Relaxed structures: amorphous Al70Si30 oxynitride with 50% N

A learned potential made each cell by melting and quenching, and DFT then relaxed it at 0 K.

A cell of the glass, with its volume free (Al31N29O29Si13), relaxed in r2SCAN+rVV10:
102
Lattice="10.4063 0 0 0 10.4063 0 0 0 10.4063" pbc="T T T"
Al 0.21 0.41 0.12
Al 9.233 5.602 0.248
O 3.611 9.029 0.264
N 2.587 3.057 0.497
O 9.28 9.653 0.484
O 8.495 4.063 0.61
O 5.039 2.126 0.95
O 9.629 7.2 1.022
O 5.702 5.116 1.135
Al 6.852 3.534 1.223
Si 6.634 6.524 1.193
N 5.6 7.967 1.369
N 2.909 6.47 1.526
Si 3.853 7.966 1.538
Si 3.587 2.351 1.737
O 0.44 0.162 1.921
Si 9.218 10.1 2.143
O 8.446 1.086 2.283
Al 4.195 5.23 2.251
N 3.12 0.975 2.558
N 7.407 6.641 2.678
O 3.982 3.582 2.757
Al 9.38 7.15 2.93
N 7.022 3.361 3.015
N 3.33 8.427 3.046
Al 6.774 8.605 2.979
O 0.677 7.764 3.057
N 8.61 8.93 3.115
Al 1.477 0.784 3.228
Si 2.14 7.207 3.212
O 5.751 10.185 3.248
Al 3.931 10.039 3.476
Al 7.841 1.836 3.727
O 0.664 2.154 3.814
N 4.819 5.695 3.944
N 9.648 5.61 3.984
Al 8.306 4.385 4.116
Al 5.587 3.785 4.232
Al 6.51 6.336 4.305
N 2.246 6.127 4.537
O 5.242 2.103 4.713
O 6.528 8.059 4.74
O 1.564 10.213 4.707
Si 5.715 0.587 4.823
N 8.796 2.802 4.998
Al 0.614 5.489 5.144
N 7.357 0.52 5.243
Si 10.397 2.431 5.243
N 6.944 4.884 5.265
Si 3.728 5.703 5.305
N 4.388 10.01 5.361
Al 7.614 9.116 5.708
O 0.938 3.73 5.77
Al 0.227 9.895 5.876
N 3.889 4.17 6.111
O 9.316 8.722 6.053
Al 2.789 10.255 6.263
N 10.193 1.217 6.519
Al 8.161 1.789 6.573
Al 2.46 3.176 6.614
N 3.864 6.92 6.72
Al 4.847 8.686 6.697
O 2.374 1.432 6.85
O 1.468 8.981 6.779
O 6.794 2.892 7.023
Al 7.585 4.697 7.011
N 0.592 6.2 6.953
Al 2.018 7.345 7.249
Al 5.268 3.652 7.317
O 8.121 6.485 7.254
Al 9.591 7.388 7.256
N 6.609 8.882 7.279
O 3.645 9.495 7.765
N 9.014 3.934 7.983
N 5.931 5.31 7.957
O 8.039 0.778 8.106
Al 0.884 1.558 8.116
Al 0.264 4.72 8.101
Si 4.494 6.128 8.262
N 1.68 3.355 8.357
Al 6.868 6.925 8.426
Si 6.958 10.073 8.486
N 4.479 2.744 8.731
O 9.617 8.077 8.861
O 5.152 7.487 9.049
O 2.046 7.61 9.067
N 3.373 5.307 9.225
Al 2.646 9.264 9.177
O 1.431 0.115 9.281
Si 3.171 3.604 9.34
N 5.612 0.211 9.394
Al 8.589 2.925 9.453
O 7.321 8.97 9.737
Si 5.455 1.827 9.771
N 10.166 1.996 9.817
O 6.927 2.57 10.027
N 0.492 5.158 10.013
Al 2.053 6.184 10.189
N 7.651 6.629 10.176
Si 8.77 8.122 10.235
Al 5.434 8.944 10.157
Al 0.886 3.353 10.303

A cell of the glass, with its volume free (Al31N29O29Si13), relaxed in r2SCAN+rVV10:
102
Lattice="10.3666 0 0 0 10.3666 0 0 0 10.3666" pbc="T T T"
N 0.561 5.99 0.044
Si 0.773 7.717 0.298
O 2.326 8.099 0.445
Al 8.75 8.914 0.488
O 8.446 4.466 0.649
N 7.859 7.239 0.818
Al 1.789 4.889 0.939
Si 4.925 9.483 0.924
Al 4.719 4.308 0.988
N 1.136 1.14 1.089
O 3.431 5.512 1.098
Al 9.254 6.009 1.13
N 6.457 10.312 1.114
N 4.07 2.476 1.175
N 5.076 7.885 1.312
O 7.138 2.566 1.379
Al 3.418 7.241 1.503
Al 5.683 1.599 1.718
O 10.256 7.783 1.738
Al 2.727 1.406 1.914
N 9.014 10.175 1.856
O 5.963 5.038 1.993
Al 6.431 6.876 1.961
O 3.812 10.215 1.998
Si 10.266 0.889 2.199
Al 8.23 3.722 2.343
O 1.206 4.587 2.488
O 9.77 2.549 2.583
O 8.982 5.395 2.806
Al 7.472 0.04 2.944
N 3.038 7.348 3.231
Al 9.811 8.787 3.237
Si 0.798 3.294 3.318
N 5.772 0.946 3.447
N 2.06 2.181 3.492
O 7.921 8.748 3.69
Al 4.448 10.045 3.75
Al 6.119 4.888 3.815
N 0.228 0.143 3.86
N 6.27 6.684 3.904
N 7.374 3.575 4.097
Al 9.896 5.745 4.255
N 0.228 7.426 4.336
Si 1.888 7.344 4.394
Si 1.658 0.892 4.535
O 8.073 0.914 4.528
O 4.474 4.805 4.538
Al 4.349 7.025 4.522
O 2.91 10.251 4.531
Al 6.589 1.961 4.739
N 0.127 3.983 4.722
Si 6.87 8.016 4.792
N 5.267 8.771 4.864
Al 8.698 3.78 5.408
Al 9.554 0.834 5.559
O 8.745 5.557 5.658
N 2.803 7.069 5.759
O 5.387 2.649 5.853
Si 4.456 3.965 5.965
N 1.106 1.548 6.051
Al 1.039 3.549 6.259
N 7.628 7.928 6.333
O 2.928 3.4 6.417
O 8.857 2.388 6.515
Al 4.988 9.499 6.528
O 3.831 0.355 6.928
Al 9.075 6.824 6.86
O 6.482 10.329 6.909
Al 2.704 1.665 7.05
N 5.062 5.076 7.089
N 9.209 10.13 7.124
O 0.173 7.802 7.243
Al 1.956 7.589 7.267
Si 7.698 9.337 7.299
N 0.351 4.683 7.513
O 4.399 8.304 7.673
Al 4.394 6.599 7.952
O 1.885 9.228 8.045
Al 9.076 1.486 8.168
Si 0.176 9.436 8.235
O 2.671 6.37 8.414
Si 5.854 4.608 8.515
O 8.549 6.226 8.468
O 7.358 3.967 8.595
Al 9.208 4.501 8.598
Al 3.387 10.098 8.586
O 0.241 0.678 8.759
N 2.755 1.529 8.908
Al 1.462 5.134 8.857
N 7.437 8.994 9.04
O 5.823 6.221 9.117
O 7.424 1.295 9.227
N 9.574 2.834 9.363
Al 7.328 7.144 9.42
N 4.908 3.744 9.58
N 10.159 8.682 9.714
N 4.812 10.094 9.697
Si 6.525 10.335 9.687
Al 0.908 2 9.794
Si 3.508 2.767 9.817
N 2.037 3.701 9.95
Al 7.887 2.924 10.124

A cell of the glass, with its volume free (Al30N28O29Si13), relaxed in r2SCAN+rVV10:
100
Lattice="10.3343 0 0 0 10.3343 0 0 0 10.3343" pbc="T T T"
Si 2.835 3.622 0.024
N 2.773 7.597 0.048
N 6.529 2.207 0.104
N 9.17 3.624 0.226
O 9.255 10.214 0.237
O 1.285 3.822 0.342
O 6.61 4.607 0.488
Si 10.331 4.452 1.118
N 0.059 6.191 1.217
O 7.159 7.201 1.18
O 2.762 0.581 1.316
Al 1.46 7.367 1.264
O 6.866 10.227 1.273
Al 5.699 3.044 1.506
N 3.681 3.44 1.509
N 4.557 6.09 1.468
Al 6.394 5.716 1.886
Al 8.812 6.976 1.867
Al 8.689 10.233 1.877
Al 1.49 -0.001 2.441
Al 3.461 1.787 2.442
O 10.213 0.803 2.471
Si 4.057 4.901 2.555
N 1.481 8.542 2.588
O 8.899 8.565 2.597
Si 6.153 0.148 2.731
O 8.067 5.588 2.712
N 5.277 1.619 2.806
N 0.122 3.853 2.775
N 5.636 4.363 3.044
O 5.212 9.222 3.088
O 7.864 2.693 3.286
Al 8.72 4.157 3.379
Al 0.459 2.121 3.573
N 7.648 0.205 3.667
N 2.148 1.308 3.696
N 2.917 5.415 3.694
Al 1.163 5.013 3.797
Si 1.038 8.053 4.132
Al 5.7 2.92 4.215
N 0.231 6.543 4.337
Al 8.471 9.014 4.346
Al 4.297 8.763 4.449
Si 7.997 1.652 4.603
O 10.276 9.159 4.711
O 4.031 2.926 4.829
O 7.842 7.321 4.773
O 4.952 7.159 5.01
O 1.313 3.767 5.111
O 9.002 4.599 5.11
N 2.489 8.044 5.069
Al 3.24 1.299 5.215
N 9.706 1.853 5.189
Si 9.165 6.294 5.247
Al 3.343 6.393 5.22
N 6.793 2.311 5.58
N 4.012 10.095 5.648
Al 2.891 3.687 5.948
Al 10.152 0.147 5.964
Al 6.438 7.103 5.96
Al 10.205 3.523 6.101
O 8.459 9.89 6.063
Si 2.722 9.23 6.371
O 1.402 10.162 6.571
O 2.899 2.118 6.814
N 3.151 5.318 6.774
N 8.94 6.468 6.847
O 6.256 5.607 6.942
O 6.277 8.544 6.94
Al 6.785 2.491 7.384
Al 7.602 9.61 7.601
N 0.62 4.086 7.742
N 3.26 8.404 7.729
Al 7.837 5.398 7.808
O 5.158 3.26 7.878
Al 4.738 5.167 7.961
Si 1.812 5.331 8.043
O 7.073 0.888 8.12
Al 4.055 1.862 8.158
N 7.971 3.624 8.301
Al 9.627 7.279 8.269
Al 4.988 8.767 8.3
O 9.332 9.074 8.3
N 1.061 6.856 8.381
O 10.055 1.366 8.514
Al 9.857 3.106 8.899
Si 2.086 8.146 8.921
N 4.538 0.228 9.05
N 5.184 6.822 9.106
O 8.205 6.558 9.167
N 3.215 4.979 9.345
O 6.722 9.059 9.259
Si 10.143 10.24 9.255
N 1.395 9.66 9.44
O 2.917 2.211 9.517
Al 6.358 0.485 9.846
Al 6.803 7.384 9.842
Al 2.888 0.35 9.931
Si 7.554 3.479 10.062
Si 3.985 6.437 10.276

A cell of the glass, with its volume free (Al31N29O29Si13), relaxed in r2SCAN+rVV10:
102
Lattice="10.4949 0 0 0 10.4949 0 0 0 10.4949" pbc="T T T"
O 2.765 7.642 0.022
O 5.428 0.557 0.113
Al 4.661 7.057 0.086
O 0.499 6.032 0.244
O 5.981 5.862 0.251
Al 2.183 5.956 0.256
Si 9.486 8.796 0.269
N 10.173 2.638 0.423
Si 4.222 9.913 0.394
N 8.33 10.015 0.352
Al 8.56 3.481 0.525
Al 7.702 6.051 0.646
Al 2.448 2.102 0.68
Al 5.723 2.195 0.8
Al 4.874 4.406 0.752
N 5.367 8.653 0.757
O 7.53 2.013 0.934
O 3.998 2.676 0.988
N 3.641 5.663 1.319
O 3.22 10.187 1.622
Si 8.131 0.579 1.663
O 8.212 4.695 1.76
O 9.926 8.335 1.751
Si 10.481 2.263 2.104
O 5.814 3.627 2.115
N 1.636 1.916 2.247
N 7.487 7.191 2.298
O 9.507 0.938 2.439
Al 6.153 8.819 2.632
N 6.966 10.456 2.736
Si 3.405 5.993 2.941
Si 9.116 7.588 2.943
Al 2.912 9.018 2.9
O 2.411 7.335 2.996
N 10.161 3.398 3.311
Al 8.966 4.725 3.372
O 4.992 6.188 3.485
N 9.902 6.272 3.536
O 4.529 8.827 3.559
Si 6.634 6.483 3.694
Al 2.284 1.222 3.764
Al 6.063 3.604 3.866
N 2.518 5.088 4.093
N 1.932 9.931 4.117
O 9.158 8.757 4.174
Al 1.124 3.727 4.334
Al 7.18 0.705 4.375
O 7.088 2.363 4.391
Al 1.009 6.352 4.446
N 7.24 5.076 4.485
N 6.622 7.928 4.554
O 3.885 1.032 4.683
Al 0.341 9.254 4.708
O 4.63 3.605 4.93
Al 4.908 8.004 5.132
N 1.683 2.253 5.288
O 10.283 0.22 5.547
O 0.624 4.925 5.559
N 0.925 7.76 5.584
Al 7.964 8.557 5.623
Al 3.136 10.141 5.554
Al 3.629 4.904 5.672
Al 3.797 2.328 5.929
N 7.398 10.366 5.985
N 4.261 6.567 6.222
Si 7.356 5.098 6.325
Si 0.79 1.262 6.389
N 4.381 9.197 6.463
O 8.639 4.226 6.643
O 2.16 0.385 6.936
Al 9.046 0.093 6.959
Al 10.231 4.709 6.967
N 7.172 6.793 7.008
Si 0.317 7.761 7.149
N 3.321 3.74 7.196
N 9.317 8.72 7.187
Al 5.842 10.304 7.167
N 5.99 4.608 7.255
Si 5.533 6.245 7.43
Al 3.496 7.839 7.436
N 4.784 1.458 7.469
N 10.171 1.387 7.702
O 10.137 6.336 7.803
Al 5.151 3.228 8.123
N 1.765 8.027 8.065
Al 7.941 7.991 8.258
Al 3.199 0.87 8.377
N 0.543 4.029 8.449
Si 2.261 3.789 8.533
N 6.713 9.337 8.459
O 4.694 7.022 8.676
Al 0.23 2.305 9.192
N 2.188 2.166 9.317
Al 10.141 5.414 9.414
O 2.883 4.885 9.545
N 3.219 9.911 9.496
Si 1.942 8.744 9.57
O 5.635 3.35 9.846
O 8.513 4.875 9.859
O 8.598 7.54 9.982
O 0.439 9.174 10.082
Al 6.652 9.691 10.181

A cell of the glass, with its volume free (Al31N29O29Si13), relaxed in r2SCAN+rVV10:
102
Lattice="10.4616 0 0 0 10.4616 0 0 0 10.4616" pbc="T T T"
Al 2.215 4.776 0.342
O 4.756 7.144 0.319
O 9.736 5.533 0.416
N 4.628 9.698 0.455
Si 5.833 0.49 0.556
N 7.903 3.281 0.616
N 4.113 4.569 0.648
Al 2.72 9.707 0.663
Al 0.799 2.096 0.813
O 4.813 1.801 0.903
N 7.085 5.998 0.875
O 1.721 6.415 0.97
O 9.123 8.068 0.971
Si 8.352 4.827 1.162
Al 0.032 6.955 1.203
O 9.752 1.298 1.321
Al 9.009 9.912 1.319
Si 4.719 8.265 1.418
N 1.399 3.614 1.47
N 2.023 0.702 1.641
N 7.109 0.223 1.812
Al 8.139 1.896 1.761
Al 3.652 1.523 2.212
N 3.216 8.337 2.321
Al 4.314 4.559 2.549
O 5.934 8.247 2.53
Al 6.862 6.46 2.724
Al 2.18 6.762 2.668
N 8.587 5.024 2.865
O 4.409 0.166 3.124
Si 1.036 0.55 3.081
O 3.707 2.978 3.105
N 0.388 7.282 3.06
N 9.916 10.046 3.054
Al 1.924 3.551 3.167
Al 6.145 9.926 3.284
O 8.199 2.039 3.528
N 5.622 5.364 3.475
N 2.72 5.264 3.624
Si 3.36 9.401 3.706
N 1.298 1.976 3.932
Al 9.392 6.362 3.865
O 7.937 7.398 3.904
Si 0.285 8.77 3.945
N 1.748 9.768 4.087
Al 8.416 3.683 4.192
Al 8.636 0.43 4.35
N 10.097 3.751 4.942
N 6.998 9.976 4.933
O 4.243 9.045 4.953
Si 5.916 5.086 5.14
Si 0.413 2.309 5.34
O 7.155 4.045 5.325
Si 3.071 5.365 5.353
Al 7.195 8.068 5.445
N 10.206 8.753 5.482
N 9.775 1.055 5.612
O 9.818 6.201 5.585
O 3.433 6.875 5.83
N 6.249 6.539 5.995
N 4.473 4.539 6.109
Si 0.081 4.824 6.134
O 1.709 4.949 6.128
Al 0.653 10.111 6.265
O 5.621 1.598 6.543
Si 6.224 0.094 6.58
Al 3.765 8.695 6.633
O 1.18 2.361 6.784
Al 9.884 7.599 6.799
O 8.156 7.912 6.951
O 2.091 9.329 7.027
Al 4.616 6.294 7.206
Al 9.112 1.258 7.327
O 7.715 0.145 7.384
Al 4.892 3.001 7.415
N 5.383 9.315 7.364
O 9.935 4.564 7.564
Al 7.278 6.487 7.614
O 10.317 0.019 7.784
N 0.542 7.217 8.187
N 3.517 7.624 8.262
Al 1.727 2.905 8.409
Si 1.919 8.188 8.439
O 8.567 2.439 8.457
N 3.494 2.713 8.569
N 5.794 6.403 8.613
Al 10.314 5.602 8.924
O 8.539 6.298 8.877
N 5.998 3.636 9.033
Al 5.186 8.188 9.009
Al 7.646 10.091 9.081
O 1.358 4.527 9.262
Al 0.372 0.003 9.407
Si 7.326 2.675 9.493
O 0.908 1.71 9.57
N 6.719 1.045 9.739
O 6.936 8.608 9.702
N 1.625 9.208 9.825
Al 4.502 3.069 10.014
O 9.179 10.105 9.989
Al 5.544 5.536 10.211
Al 7.943 7.252 10.265

A cell of the glass, with its volume free (Al29N29O28Si14), relaxed in r2SCAN+rVV10:
100
Lattice="10.3351 0 0 0 10.3351 0 0 0 10.3351" pbc="T T T"
Al 6.92 2.885 0.165
Al 8.635 5.568 0.341
Si 4.008 3.693 0.44
N 6.933 4.774 0.42
N 6.84 8.889 0.42
N 2.332 3.194 0.526
O 9.324 10.03 0.605
Si 7.672 10.24 0.846
O 9.86 4.465 1.263
N 5.425 6.627 1.438
O 8.355 6.831 1.621
N 1.709 9.664 1.613
Si 4.101 7.746 1.652
Al 6.833 7.708 1.801
O 7.708 2.657 1.862
N 4.826 3.833 1.942
Si 5.997 5.071 1.925
Al 0.074 10.331 2.012
O 0.268 1.819 2.196
Al 9.331 3.151 2.24
N 4.631 9.327 2.23
Al 1.859 2.729 2.284
O 7.66 0.244 2.46
O 0.419 6.657 2.535
N 2.874 7.086 2.542
Al 3.141 10.263 2.58
O 3.24 1.665 2.674
Al 9.194 7.347 3.076
Al 1.483 8.313 3.102
Al 4.7 2.556 3.201
Si 1.785 5.991 3.224
O 10.048 8.987 3.215
Al 6.053 9.92 3.19
N 2.013 4.306 3.31
O 6.839 5.031 3.293
Al 7.703 1.72 3.65
N 6.962 8.3 3.581
N 5.888 1.325 4.011
O 8.995 3.018 3.957
O 2.53 9.559 4.147
O 8.848 6.454 4.692
N 1.487 6.846 4.732
O 4.083 3.079 4.807
Si 2.464 3.672 4.842
Al 7.31 5.349 4.926
N 1.411 2.415 5.11
Si 6.312 8.016 5.11
O 8.723 0.913 5.17
O 4.874 8.852 5.271
Al 9.915 2.369 5.356
Al 5.001 1.668 5.648
Al 10.23 7.032 5.621
Si 3.399 9.508 5.558
N 6.03 6.471 5.703
O 7.342 3.94 5.95
O 2.693 4.693 6.109
O 7.398 8.643 6.232
N 3.624 0.65 6.285
Al 2.294 6.443 6.343
O 10.117 8.725 6.3
Al 8.716 9.908 6.317
Al 2.127 1.672 6.602
O 2.407 8.624 6.57
O 9.768 3.154 6.874
O 0.847 0.547 6.976
O 0.56 6.371 7.118
N 5.833 1.975 7.227
Si 5.312 6.346 7.234
Si 1.068 9.322 7.281
Si 6.688 3.465 7.362
N 3.608 6.439 7.606
N 5.605 4.723 7.831
Al 3.66 4.46 7.895
N 2.911 2.71 8.054
Al 7.614 8.157 8.101
N 8.324 9.978 8.15
Al 7.014 0.952 8.448
Si 9.409 3.28 8.427
Al 4.357 1.423 8.477
N 6.025 7.299 8.545
N 7.74 2.833 8.639
Si 10.295 6.308 8.69
O 5.377 10.294 8.748
N 1.015 9.019 8.911
N 9.041 7.433 9.04
N 9.412 4.885 9.055
Al 9.593 9.191 9.348
Si 1.947 2.212 9.437
N 0.316 2.597 9.406
Al 2.997 6.599 9.449
O 2.785 0.752 9.584
Al 5.765 5.675 9.627
Al 5.356 8.769 9.634
N 1.313 5.999 9.666
N 3.998 5.083 9.83
O 5.008 2.569 9.978
Al 0.724 4.334 10.236
Al 2.265 9.445 10.186
O 7.15 1.118 10.286
N 3.673 8.171 10.268
